Relaxed point defects in CuHoO2 (R-3m)

Each is one defect in a periodic cell, named by the atoms that it adds and removes. Nearby atoms may have rearranged, and its site needn't be the most stable one. Unless it was free, the lattice is the bulk crystal's, which may come from another functional.

Ho in place of one O atom (Cu16Ho17O31, charge -4, atomic moments summing to 0.8 μB), loosely relaxed in r2SCAN:
64
Lattice="6.9977 -4.0401 -5.667 0 8.0802 -5.667 6.9977 4.0401 5.667" pbc="T T T"
Ho 6.997 0.029 -8.404
Ho 3.541 6.092 -8.311
Ho 10.453 6.09 -8.314
O 5.468 5.077 -7.593
O 8.526 5.072 -7.597
O 6.996 2.123 -7.458
Cu 2.516 4.578 -5.772
Cu 11.482 4.578 -5.774
Cu 5.531 -1.457 -5.665
Cu 8.458 -1.458 -5.666
Cu 3.572 2.465 -5.687
Cu 10.432 2.463 -5.69
Cu 4.872 4.621 -5.725
Cu 9.125 4.621 -5.727
Cu 6.995 2.155 -5.627
Cu 6.997 7.99 -5.643
Cu 6.991 -3.441 -5.385
O 1.448 5.236 -4.126
O 12.544 5.239 -4.123
O 5.374 5.164 -3.866
O 8.628 5.164 -3.866
O 5.11 -0.868 -3.803
O 8.886 -0.866 -3.804
O 3.456 1.842 -3.789
O 10.537 1.842 -3.79
O 6.998 2.035 -3.806
O 6.999 7.954 -3.838
O 3.626 8.148 -3.685
O 10.372 8.148 -3.677
Ho 3.503 4.011 -3.119
Ho 10.496 4.013 -3.119
Ho 6.997 -1.89 -3.042
Ho 7 4.093 -2.845
Ho 1.859 7.098 -2.755
Ho 12.137 7.103 -2.752
Ho 5.171 1.014 -2.705
Ho 8.823 1.016 -2.707
Ho 5.232 7.056 -2.688
Ho 8.763 7.056 -2.683
Ho 1.755 0.989 -2.538
Ho 12.237 0.987 -2.54
O 1.819 3.183 -1.862
O 12.177 3.181 -1.862
O 3.442 5.864 -1.933
O 10.556 5.867 -1.928
O 6.998 -0.01 -1.783
O 5.183 3.122 -1.834
O 8.82 3.124 -1.833
O 5.551 9.26 -1.692
O 8.445 9.263 -1.687
O 6.995 6.051 -1.628
O 3.514 -0.006 -1.549
O 10.474 -0.01 -1.549
Ho 6.996 10.065 -0.106
Cu 5.128 3.151 -0.016
Cu 8.872 3.155 -0.014
Cu 6.996 6.042 0.187
Cu 2.454 0.275 0.259
Cu 11.533 0.273 0.258
O 5.116 3.088 1.799
O 8.88 3.092 1.802
O 6.999 6.014 2.003
Ho 6.999 2.048 2.369
O 6.996 3.708 3.835

Ho in place of one Cu atom (Cu15Ho17O32, charge +2), loosely relaxed in r2SCAN:
64
Lattice="6.9977 -4.0401 -5.667 0 8.0802 -5.667 6.9977 4.0401 5.667" pbc="T T T"
O 7.077 4.198 -9.605
Ho 8.729 3 -8.472
Ho 6.968 6.036 -8.155
O 6.953 2.025 -7.532
O 5.182 4.948 -7.464
O 8.806 5.009 -7.42
Cu 9.019 -0.265 -5.674
Cu 7.057 1.939 -5.714
Cu 10.418 1.918 -5.662
Cu 3.553 2.119 -5.706
Cu 12.166 4.932 -5.672
Cu 5.278 -1.082 -5.598
Cu 5.128 4.948 -5.649
Cu 1.828 4.952 -5.615
Cu 8.836 5.035 -5.606
O 8.6 -1.186 -4.013
O 6.964 1.984 -3.903
O 10.498 2.014 -3.856
O 3.536 2.054 -3.892
O 12.229 4.966 -3.86
O 3.419 8.059 -3.941
O 10.457 8.079 -3.909
O 5.311 -1.088 -3.793
O 1.753 4.981 -3.794
O 5.183 4.99 -3.84
O 8.763 5.015 -3.802
O 6.993 8.144 -3.811
Ho 12.245 7.061 -3
Ho 8.716 0.994 -2.881
Ho 5.241 7.055 -2.908
Ho 3.489 10.071 -2.866
Ho 5.24 0.992 -2.837
Ho 3.498 4 -2.757
Ho 6.978 4.007 -2.849
Ho 10.485 4.026 -2.756
Ho 13.974 4.008 -2.829
Ho 8.738 7.061 -2.831
Ho 10.47 10.057 -2.843
Ho 6.99 10.096 -2.662
O 3.399 0.016 -1.879
O 10.439 -0.048 -1.873
O 6.953 6.044 -1.879
O 10.55 6.092 -1.851
O 7.002 0.045 -1.769
O 5.253 2.977 -1.781
O 8.714 2.957 -1.827
O 3.494 6.063 -1.8
O 5.172 9.039 -1.818
O 8.774 9.061 -1.758
O 1.658 2.819 -1.661
O 12.268 2.956 -1.734
Cu 3.439 -0.042 -0.075
Cu 10.38 -0.026 -0.052
Cu 6.926 6.086 -0.074
Cu 7.044 0.095 0.044
Ho 0.757 1.239 0.007
Cu 8.682 2.897 -0.016
Cu 5.25 3.004 0.033
O 6.924 6.075 1.74
O 8.684 2.928 1.798
O 5.29 2.997 1.855
Ho 8.739 5.017 2.478
Ho 5.231 5.017 2.814
O 7.103 4.195 3.939

Ho in place of one Cu atom (Cu15Ho17O32, charge +1, atomic moments summing to 0.8 μB), loosely relaxed in r2SCAN:
64
Lattice="6.9977 -4.0401 -5.667 0 8.0802 -5.667 6.9977 4.0401 5.667" pbc="T T T"
O 7.069 4.18 -9.6
Ho 8.737 2.985 -8.466
Ho 6.982 -0.029 -8.442
Ho 6.979 6.033 -8.158
O 6.931 2.056 -7.556
O 5.17 4.945 -7.458
O 8.813 4.993 -7.413
Cu 8.841 -0.097 -5.725
Cu 7.178 1.876 -5.727
Cu 10.303 1.897 -5.662
Cu 3.582 2.162 -5.685
Cu 5.296 -1.063 -5.568
Cu 1.866 4.889 -5.576
Cu 5.075 4.939 -5.638
Cu 8.848 4.995 -5.601
O 8.559 -1.305 -4.045
O 3.419 8.064 -3.966
O 6.914 2.032 -3.904
O 3.539 2.092 -3.863
O 12.235 4.959 -3.854
O 10.443 8.086 -3.939
O 5.304 -1.081 -3.767
O 10.561 2.081 -3.83
O 1.771 4.94 -3.75
O 5.158 4.97 -3.823
O 8.769 5.016 -3.795
O 7.018 8.157 -3.829
Ho 8.724 0.998 -3.043
Ho 12.253 7.066 -3.019
Ho 5.243 7.053 -2.934
Ho 5.251 1.003 -2.836
Ho 12.222 0.986 -2.838
Ho 6.976 4.015 -2.842
Ho 8.745 7.059 -2.83
Ho 10.469 10.055 -2.843
Ho 10.491 4.026 -2.732
Ho 3.487 4.016 -2.622
Ho 6.997 10.104 -2.647
O 3.41 0.006 -1.896
O 10.392 -0.041 -1.913
O 8.708 2.931 -1.859
O 6.957 6.064 -1.875
O 7.042 0.059 -1.8
O 5.278 2.97 -1.753
O 3.54 6.145 -1.827
O 10.558 6.116 -1.834
O 5.174 9.037 -1.823
O 12.273 2.962 -1.7
O 8.783 9.052 -1.727
O 1.613 2.696 -1.648
Cu 3.478 -0.059 -0.096
Cu 10.302 -0.004 -0.089
Cu 6.929 6.113 -0.067
Cu 7.084 0.132 0.021
Ho 0.816 1.236 0.006
Cu 8.68 2.838 -0.046
Cu 5.172 8.961 -0.004
Cu 5.275 2.993 0.058
O 6.916 6.087 1.748
O 8.687 2.909 1.775
O 5.295 2.998 1.877
Ho 8.736 5.02 2.466
Ho 3.475 1.992 2.786
O 7.104 4.167 3.929

Cu in place of one O atom (Cu17Ho16O31, charge +1), relaxed in r2SCAN:
64
Lattice="6.9977 -4.0401 -5.667 0 8.0802 -5.667 6.9977 4.0401 5.667" pbc="T T T"
Ho 3.5 6.053 -8.477
Ho 10.5 6.054 -8.477
Ho 6.998 -0.024 -8.449
O 6.999 2.074 -7.506
O 5.32 5.005 -7.518
O 8.681 5.006 -7.52
Cu 7.001 -3.242 -5.667
Cu 3.491 2.034 -5.653
Cu 10.504 2.032 -5.654
Cu 6.998 2.088 -5.683
Cu 5.317 4.974 -5.69
Cu 8.681 4.974 -5.691
Cu 5.335 -1.157 -5.636
Cu 8.662 -1.154 -5.633
Cu 1.734 5.042 -5.63
Cu 12.255 5.034 -5.629
O 6.996 2 -3.865
O 5.24 5.018 -3.873
O 8.754 5.02 -3.873
O 5.234 -1.005 -3.83
O 8.763 -1.002 -3.827
O 3.515 2.022 -3.847
O 10.48 2.023 -3.847
O 1.764 5.013 -3.814
O 12.226 5.012 -3.813
O 3.503 8.072 -3.823
O 6.997 8.113 -3.842
O 10.493 8.072 -3.825
Ho 5.275 7.059 -2.874
Ho 8.721 7.06 -2.874
Ho 6.997 -1.945 -2.811
Ho 5.236 1.01 -2.812
Ho 8.759 1.015 -2.81
Ho 3.521 4.002 -2.799
Ho 6.999 4.023 -2.834
Ho 10.47 4.003 -2.797
Ho 1.844 7.022 -2.747
Ho 12.151 7.023 -2.743
Ho 6.995 10.12 -2.742
O 3.487 -0.006 -1.792
O 6.999 -0.01 -1.802
O 10.511 -0.004 -1.794
O 1.75 2.996 -1.776
O 5.262 3.016 -1.791
O 8.734 3.018 -1.785
O 12.246 2.995 -1.78
O 3.538 6.04 -1.798
O 6.998 6.049 -1.829
O 10.458 6.041 -1.797
O 5.231 9.054 -1.771
O 8.764 9.056 -1.773
Cu 3.442 0.018 0.026
Cu 6.998 0.01 0.014
Cu 10.556 0.021 0.024
Cu 5.259 2.994 0.025
Cu 8.736 2.994 0.029
Cu 6.998 6.075 -0.013
Cu 6.986 10.758 0.642
O 5.246 2.986 1.838
O 8.748 2.985 1.842
O 6.997 6.096 1.799
Ho 5.257 5.031 2.802
Ho 8.74 5.032 2.804
O 6.998 4.102 3.83

Cu in place of one O atom (Cu17Ho16O31, charge +3), loosely relaxed in r2SCAN:
64
Lattice="6.9977 -4.0401 -5.667 0 8.0802 -5.667 6.9977 4.0401 5.667" pbc="T T T"
O 7.001 2.046 -7.504
O 5.331 4.996 -7.531
O 8.669 4.995 -7.532
Cu 6.991 -2.642 -5.967
Cu 7.004 2.038 -5.669
Cu 5.35 5.021 -5.698
Cu 8.656 5.017 -5.699
Cu 5.273 -1 -5.631
Cu 8.711 -1.001 -5.629
Cu 12.32 5.133 -5.633
Cu 3.478 7.999 -5.615
Cu 6.995 8.032 -5.62
Cu 10.524 8 -5.614
O 6.998 1.979 -3.852
O 5.252 5.029 -3.882
O 8.742 5.03 -3.882
O 5.257 -1.015 -3.827
O 8.734 -1.013 -3.826
O 3.49 1.968 -3.829
O 10.499 1.966 -3.824
O 1.754 5.067 -3.826
O 12.239 5.072 -3.828
O 3.481 8.01 -3.796
O 6.995 8.049 -3.82
O 10.519 8.009 -3.795
Ho 3.536 3.984 -2.87
Ho 10.46 3.987 -2.873
Ho 1.789 0.969 -2.823
Ho 5.237 1.022 -2.788
Ho 8.755 1.018 -2.78
Ho 12.207 0.969 -2.826
Ho 6.997 4.013 -2.83
Ho 5.283 7.026 -2.813
Ho 8.712 7.028 -2.82
Ho 3.499 10.066 -2.822
Ho 10.495 10.063 -2.819
Ho 6.999 -1.872 -2.689
Ho 1.896 6.96 -2.624
Ho 12.102 6.96 -2.617
O 3.511 -0.052 -1.767
O 10.489 -0.052 -1.766
O 6.994 0.023 -1.754
O 1.745 3.024 -1.775
O 5.24 3.025 -1.796
O 8.758 3.026 -1.796
O 12.247 3.023 -1.777
O 3.559 5.972 -1.762
O 7.001 6.019 -1.774
O 10.433 5.972 -1.766
O 5.261 9.075 -1.777
O 8.734 9.072 -1.776
Cu 5.248 3.036 0.019
Cu 8.75 3.034 0.019
Cu 3.53 5.957 0.041
Cu 7.003 5.967 0.045
Cu 10.446 5.953 0.036
Cu 8.673 9.163 0.036
Cu 7.008 10.968 -0.05
O 5.245 3.01 1.839
O 8.75 3.01 1.839
O 6.998 5.996 1.869
Ho 6.998 1.968 2.754
Ho 6.996 8.05 2.817
O 6.999 4.029 4.083

Cu in place of one O atom (Cu17Ho16O31, charge -1), loosely relaxed in r2SCAN:
64
Lattice="6.9977 -4.0401 -5.667 0 8.0802 -5.667 6.9977 4.0401 5.667" pbc="T T T"
Ho 10.513 6.074 -8.278
O 6.952 2.116 -7.58
O 5.306 4.961 -7.571
O 8.655 4.993 -7.468
Cu 10.42 1.922 -5.664
Cu 6.986 2.122 -5.743
Cu 5.326 4.989 -5.734
Cu 6.879 8.076 -5.665
Cu 8.813 -0.873 -5.64
Cu 8.614 4.956 -5.646
Cu 12.393 5.761 -5.644
Cu 11.16 7.864 -5.629
Cu 3.625 8.09 -5.639
Cu 13.577 7.845 -5.473
O 3.447 1.996 -3.869
O 6.969 2.02 -3.914
O 10.463 1.999 -3.854
O 5.233 5.02 -3.907
O 6.961 8.07 -3.855
O 5.222 -1.028 -3.832
O 8.801 -0.971 -3.806
O 12.182 4.899 -3.835
O 1.73 5.025 -3.827
O 8.7 5.017 -3.838
O 3.55 8.116 -3.807
O 10.336 8.103 -3.825
Ho 12.113 6.99 -3
Ho 5.211 1.008 -2.893
Ho 3.486 4.008 -2.871
Ho 6.976 -1.961 -2.805
Ho 8.748 1.02 -2.792
Ho 12.221 0.959 -2.765
Ho 6.96 4.016 -2.821
Ho 10.477 4.002 -2.82
Ho 13.931 4.03 -2.848
Ho 1.787 7.021 -2.823
Ho 5.253 7.065 -2.808
Ho 8.696 7.066 -2.83
Ho 10.456 10.057 -2.839
Ho 1.703 0.986 -2.704
Ho 6.949 10.102 -2.733
O 3.544 -0.018 -1.788
O 6.952 0.009 -1.817
O 5.212 2.993 -1.795
O 8.689 3.023 -1.773
O 12.223 2.987 -1.779
O 1.75 3.086 -1.789
O 3.481 6.023 -1.816
O 6.956 6.01 -1.78
O 10.445 6.036 -1.836
O 5.249 8.975 -1.751
O 8.711 9.076 -1.773
O 10.412 0.059 -1.749
Cu 5.192 2.945 0.036
Cu 12.245 2.89 0.026
Cu 8.686 3.08 0.045
Cu 6.997 5.972 0.038
Cu 10.441 6.039 -0.02
Cu 8.658 9.114 0.032
Cu 1.461 0.881 0.726
O 5.176 2.972 1.862
O 8.731 3.031 1.858
O 6.989 6.048 1.85
O 6.98 4.04 3.825

Cu in place of one O atom (Cu17Ho16O31, charge -3), loosely relaxed in r2SCAN:
64
Lattice="6.9977 -4.0401 -5.667 0 8.0802 -5.667 6.9977 4.0401 5.667" pbc="T T T"
Cu 7 3.14 -10.536
Ho 6.998 -0.013 -8.443
Ho 3.529 6.08 -8.442
Ho 10.47 6.081 -8.44
O 5.424 5.037 -7.593
O 8.58 5.036 -7.593
O 7 2.049 -7.406
Cu 6.998 -3.065 -5.986
Cu 5.49 5.038 -5.762
Cu 8.519 5.046 -5.761
Cu 6.998 7.882 -5.702
Cu 7 2.089 -5.58
Cu 2.294 8.268 -5.402
O 5.311 5.098 -3.941
O 8.686 5.098 -3.939
O 6.999 8.012 -3.898
O 5.146 -0.86 -3.817
O 8.858 -0.861 -3.821
O 3.538 1.945 -3.829
O 10.459 1.948 -3.83
O 7.001 1.99 -3.763
O 1.778 5.016 -3.829
O 12.217 5.016 -3.833
O 3.543 8.057 -3.749
O 10.455 8.056 -3.744
Ho 7.002 -2.004 -3.257
Ho 3.523 4.006 -2.96
Ho 10.477 4.007 -2.957
Ho 6.999 4.042 -2.85
Ho 5.259 7.104 -2.81
Ho 8.74 7.104 -2.806
Ho 1.847 7.009 -2.727
Ho 12.153 7.011 -2.73
Ho 1.776 1.005 -2.627
Ho 5.215 0.963 -2.646
Ho 8.788 0.962 -2.647
Ho 12.221 1.008 -2.628
O 1.859 3.16 -1.855
O 12.141 3.163 -1.851
O 7.003 -0.134 -1.837
O 5.25 3.096 -1.803
O 8.75 3.096 -1.802
O 3.59 5.973 -1.791
O 6.998 6.037 -1.753
O 10.412 5.975 -1.788
O 5.322 9.135 -1.812
O 8.678 9.136 -1.808
O 3.496 -0.035 -1.639
O 10.504 -0.037 -1.631
Cu 1.655 2.651 -0.008
Cu 12.344 2.652 -0.004
Cu 5.192 3.156 0.007
Cu 8.804 3.157 0.008
Cu 3.55 5.939 0.027
Cu 10.449 5.941 0.029
Cu 5.451 9.399 0.021
Cu 8.543 9.387 0.025
Cu 6.997 6 0.072
Cu 11.701 0.185 0.259
O 5.147 3.049 1.805
O 8.851 3.05 1.805
O 6.998 6.081 1.886
Ho 7 2.056 2.675
O 6.998 3.93 3.653

Cu in place of one O atom (Cu17Ho16O31, charge +2, atomic moments summing to 0.7 μB), relaxed in r2SCAN:
64
Lattice="6.9977 -4.0401 -5.667 0 8.0802 -5.667 6.9977 4.0401 5.667" pbc="T T T"
Ho 3.498 6.029 -8.467
Ho 10.498 6.03 -8.467
O 6.999 2.047 -7.507
O 5.332 4.989 -7.533
O 8.666 4.989 -7.535
Cu 6.998 -2.753 -5.861
Cu 6.999 2.044 -5.675
Cu 5.34 5.019 -5.699
Cu 8.659 5.016 -5.7
Cu 5.267 -1.045 -5.63
Cu 8.726 -1.042 -5.627
Cu 3.479 8.023 -5.613
Cu 6.998 8.03 -5.632
Cu 10.523 8.021 -5.612
O 6.997 1.979 -3.854
O 5.244 5.033 -3.879
O 8.748 5.033 -3.879
O 5.231 -1.004 -3.824
O 8.764 -1.001 -3.821
O 3.494 1.977 -3.823
O 10.498 1.976 -3.824
O 1.758 5.015 -3.826
O 12.233 5.015 -3.826
O 3.507 8.037 -3.798
O 6.997 8.05 -3.825
O 10.49 8.036 -3.798
Ho 6.997 10.058 -2.863
Ho 6.998 -1.914 -2.762
Ho 1.773 0.966 -2.817
Ho 5.24 1.013 -2.784
Ho 8.755 1.014 -2.78
Ho 12.223 0.966 -2.82
Ho 3.526 3.996 -2.849
Ho 6.997 4.018 -2.846
Ho 10.467 3.996 -2.849
Ho 5.274 7.033 -2.813
Ho 8.72 7.033 -2.815
Ho 1.852 6.977 -2.729
Ho 12.143 6.977 -2.725
O 3.506 -0.039 -1.762
O 6.997 -0.012 -1.775
O 10.494 -0.039 -1.762
O 1.757 3.007 -1.771
O 5.251 3.028 -1.795
O 8.744 3.03 -1.793
O 12.238 3.005 -1.775
O 3.52 6.005 -1.778
O 6.999 6.019 -1.78
O 10.475 6.006 -1.777
O 5.258 9.068 -1.775
O 8.737 9.066 -1.776
Cu 5.256 3.038 0.021
Cu 8.739 3.039 0.022
Cu 3.508 5.985 0.035
Cu 6.999 5.986 0.039
Cu 10.483 5.983 0.036
Cu 5.335 9.153 0.036
Cu 8.656 9.151 0.035
Cu 6.997 11.077 0.1
O 5.241 3.003 1.839
O 8.753 3.003 1.84
O 6.998 6.011 1.861
Ho 6.997 8.046 2.847
O 6.998 3.998 4.004

Cu in place of one O atom (Cu17Ho16O31, charge -2, atomic moments summing to 0.8 μB), loosely relaxed in r2SCAN:
64
Lattice="6.9977 -4.0401 -5.667 0 8.0802 -5.667 6.9977 4.0401 5.667" pbc="T T T"
Cu 6.997 3.101 -10.634
Ho 6.999 -0.012 -8.458
Ho 3.519 6.077 -8.413
Ho 10.482 6.077 -8.412
O 5.422 5.03 -7.579
O 8.579 5.029 -7.58
O 7.001 2.067 -7.43
Cu 6.999 -3.012 -5.928
Cu 5.472 5.011 -5.747
Cu 8.524 5.015 -5.747
Cu 6.999 7.897 -5.707
Cu 7.002 2.117 -5.597
O 5.293 5.075 -3.928
O 8.702 5.076 -3.928
O 6.999 8.033 -3.902
O 5.151 -0.895 -3.825
O 8.854 -0.892 -3.824
O 3.537 1.959 -3.83
O 7.001 1.988 -3.778
O 10.46 1.961 -3.831
O 1.766 5.017 -3.828
O 12.228 5.014 -3.827
O 3.544 8.073 -3.754
O 10.456 8.073 -3.752
Ho 7.002 -1.993 -3.184
Ho 3.523 4.009 -2.937
Ho 10.473 4.011 -2.934
Ho 6.999 4.037 -2.847
Ho 5.264 7.097 -2.831
Ho 8.736 7.098 -2.829
Ho 1.779 0.986 -2.666
Ho 5.213 0.968 -2.665
Ho 8.788 0.97 -2.662
Ho 12.22 0.985 -2.675
Ho 1.857 7.012 -2.738
Ho 12.144 7.013 -2.741
O 7.003 -0.138 -1.847
O 1.831 3.121 -1.834
O 5.245 3.082 -1.804
O 8.754 3.085 -1.798
O 12.169 3.117 -1.834
O 3.576 5.986 -1.793
O 7 6.036 -1.772
O 10.425 5.988 -1.791
O 5.321 9.123 -1.802
O 8.679 9.124 -1.801
O 3.495 -0.018 -1.646
O 10.509 -0.019 -1.642
Cu 1.732 2.755 0.003
Cu 12.266 2.761 0.002
Cu 5.188 3.139 0.007
Cu 8.806 3.142 0.013
Cu 3.532 5.957 0.025
Cu 10.465 5.959 0.027
Cu 5.424 9.341 0.025
Cu 8.572 9.338 0.025
Cu 6.999 6.002 0.052
Cu 2.303 0.194 0.269
Cu 11.694 0.187 0.258
O 5.155 3.035 1.808
O 8.844 3.038 1.813
O 7 6.084 1.866
Ho 7 2.058 2.705
O 6.998 3.967 3.689

Cu in place of one O atom (Cu17Ho16O31, charge -4, atomic moments summing to 0.8 μB), loosely relaxed in r2SCAN:
64
Lattice="6.9977 -4.0401 -5.667 0 8.0802 -5.667 6.9977 4.0401 5.667" pbc="T T T"
Cu 6.999 3.42 -10.424
Ho 3.507 6.034 -8.413
Ho 10.49 6.033 -8.41
O 5.388 5.017 -7.551
O 6.999 1.977 -7.471
O 8.611 5.013 -7.55
Cu 7 -2.919 -6.077
Cu 5.465 4.998 -5.727
Cu 8.53 4.997 -5.726
Cu 3.513 1.934 -5.619
Cu 6.998 2.014 -5.645
Cu 7.003 7.973 -5.649
O 5.279 5.028 -3.91
O 8.715 5.029 -3.907
O 5.163 -0.919 -3.822
O 8.839 -0.92 -3.824
O 3.586 1.981 -3.813
O 6.997 1.95 -3.817
O 10.411 1.982 -3.812
O 1.911 4.979 -3.848
O 12.088 4.982 -3.847
O 10.467 8.049 -3.813
O 3.529 8.051 -3.81
O 6.999 8.09 -3.84
Ho 7.001 -2.085 -3.222
Ho 6.997 4.001 -2.877
Ho 5.241 7.097 -2.856
Ho 8.758 7.098 -2.854
Ho 3.52 4.006 -2.828
Ho 10.481 4.008 -2.828
Ho 1.829 6.988 -2.789
Ho 12.17 6.992 -2.792
Ho 5.234 0.934 -2.66
Ho 8.764 0.934 -2.662
Ho 1.791 0.99 -2.744
Ho 12.207 0.992 -2.744
Ho 7.001 10.091 -2.601
O 1.758 3.102 -1.871
O 12.243 3.102 -1.87
O 7.002 -0.149 -1.793
O 5.306 3.03 -1.752
O 8.695 3.03 -1.754
O 3.588 6.002 -1.76
O 6.999 6.01 -1.843
O 10.414 6.005 -1.761
O 3.497 -0.019 -1.697
O 10.503 -0.02 -1.699
O 5.194 9.004 -1.743
O 8.806 9.005 -1.743
Cu 1.733 2.785 -0.015
Cu 12.267 2.784 -0.014
Cu 3.488 5.973 0.049
Cu 6.999 5.975 -0.031
Cu 5.756 9.704 0.032
Cu 8.245 9.703 0.033
Cu 5.282 3.063 0.065
Cu 8.719 3.066 0.062
Cu 2.278 0.227 0.233
Cu 11.72 0.225 0.228
O 6.997 6.079 1.763
O 5.199 2.967 1.867
O 8.8 2.968 1.864
Ho 6.999 8.114 2.627
O 6.999 4.083 3.58

Cu in place of one Ho atom (Cu17Ho15O32, charge -2), loosely relaxed in r2SCAN:
64
Lattice="6.9977 -4.0401 -5.667 0 8.0802 -5.667 6.9977 4.0401 5.667" pbc="T T T"
O 6.998 4.016 -9.543
Ho 3.502 6.043 -8.475
Ho 10.496 6.043 -8.474
O 5.296 5.033 -7.554
O 8.704 5.034 -7.551
O 6.997 2.024 -7.534
Cu 5.127 5.165 -5.761
Cu 8.87 5.165 -5.759
Cu 5.23 -0.959 -5.673
Cu 8.768 -0.959 -5.673
Cu 6.996 1.82 -5.739
Cu 6.996 8.021 -5.651
Cu 3.506 8.059 -5.65
Cu 10.49 8.056 -5.649
O 6.997 1.66 -3.969
O 4.951 5.233 -4.001
O 9.042 5.232 -3.998
O 5.214 -1.008 -3.859
O 8.784 -1.008 -3.86
O 1.722 5.031 -3.867
O 12.272 5.03 -3.869
O 3.493 1.988 -3.842
O 10.503 1.986 -3.841
O 3.501 8.094 -3.838
O 6.997 8.07 -3.848
O 10.493 8.093 -3.838
Ho 6.999 -2.015 -2.917
Ho 3.549 4.056 -2.906
Ho 10.447 4.055 -2.907
Ho 12.23 7.049 -2.863
Ho 1.765 7.05 -2.861
Ho 1.764 1.007 -2.79
Ho 5.282 1.029 -2.838
Ho 8.713 1.027 -2.839
Ho 12.234 1.007 -2.79
Ho 5.287 6.981 -2.811
Ho 8.706 6.981 -2.81
Ho 7.001 10.072 -2.849
O 6.999 -0.06 -1.792
O 3.507 -0.014 -1.793
O 10.493 -0.015 -1.793
O 1.752 3.037 -1.819
O 5.156 3.026 -1.773
O 8.837 3.025 -1.776
O 12.246 3.036 -1.819
O 3.472 6.038 -1.79
O 10.523 6.036 -1.792
O 5.258 9.095 -1.82
O 8.742 9.094 -1.82
Cu 6.996 3.413 -1.712
O 6.995 6.167 -1.748
Cu 5.151 3.049 0.042
Cu 8.845 3.051 0.039
Cu 3.489 5.997 0.016
Cu 6.997 6.027 0.031
Cu 10.505 5.996 0.014
Cu 5.25 9.1 -0.012
Cu 8.746 9.1 -0.011
Cu 6.996 12.087 -0.008
O 5.236 3.034 1.847
O 8.763 3.036 1.845
O 6.998 6.018 1.848
Ho 6.998 8.066 2.833
O 6.999 4.016 3.857

Cu in place of one Ho atom (Cu17Ho15O32, charge -1, atomic moments summing to 1 μB), relaxed in r2SCAN:
64
Lattice="6.9977 -4.0401 -5.667 0 8.0802 -5.667 6.9977 4.0401 5.667" pbc="T T T"
O 6.999 4.004 -9.505
Ho 6.998 -0.012 -8.488
Ho 5.242 3.013 -8.465
Ho 8.754 3.014 -8.464
O 5.266 5.065 -7.536
O 8.732 5.067 -7.534
O 6.999 2.012 -7.401
Cu 5.242 -0.988 -5.671
Cu 1.75 5.067 -5.669
Cu 5.14 5.119 -5.731
Cu 8.854 5.12 -5.728
Cu 12.245 5.066 -5.669
Cu 6.998 2.133 -5.572
Cu 3.51 8.005 -5.639
Cu 6.998 8.004 -5.637
Cu 10.486 8.004 -5.638
O 5.041 5.146 -3.954
O 8.95 5.144 -3.951
O 5.238 -0.962 -3.86
O 8.759 -0.962 -3.861
O 1.711 5.058 -3.851
O 12.285 5.058 -3.851
O 3.496 1.977 -3.827
O 10.499 1.977 -3.826
O 3.517 8.039 -3.822
O 6.997 8.01 -3.814
O 10.476 8.037 -3.821
O 7 2.151 -3.746
Ho 6.999 -2.011 -2.895
Ho 3.523 4.035 -2.883
Ho 10.472 4.035 -2.884
Ho 3.506 10.081 -2.854
Ho 10.49 10.081 -2.855
Ho 1.749 0.989 -2.806
Ho 12.248 0.99 -2.805
Ho 5.262 1.053 -2.773
Ho 8.735 1.052 -2.772
Ho 5.271 6.95 -2.801
Ho 8.722 6.951 -2.799
Ho 6.998 10.049 -2.834
Cu 6.998 3.861 -2.61
O 6.997 5.742 -1.853
O 3.501 -0.024 -1.79
O 6.998 -0.023 -1.793
O 10.498 -0.024 -1.789
O 1.736 3.01 -1.817
O 12.26 3.012 -1.816
O 5.208 3.063 -1.8
O 8.789 3.062 -1.801
O 3.481 6.022 -1.776
O 10.514 6.021 -1.777
O 5.245 9.065 -1.815
O 8.752 9.065 -1.815
Cu 1.757 3.052 -0.005
Cu 5.252 3.081 -0.001
Cu 8.747 3.079 -0.002
Cu 6.997 5.825 -0.029
Cu 3.488 5.986 0.031
Cu 10.507 5.986 0.03
Cu 6.998 12.052 0.021
O 5.262 3.019 1.815
O 8.733 3.017 1.812
O 6.997 6.028 1.791
O 6.998 4 3.874
